Relaxed crystal structures

BaInIO6 (P312), relaxed in r2SCAN:
{"group": "P312", "cell": {"a": 5.435, "c": 5.673}, "sites": [["Ba", "1a", 0, 0, 0], ["In", "1d", "1/3", "2/3", 0.5], ["I", "1f", "2/3", "1/3", 0.5], ["O", "6l", 0.3976, 0.0387, 0.6923]]}
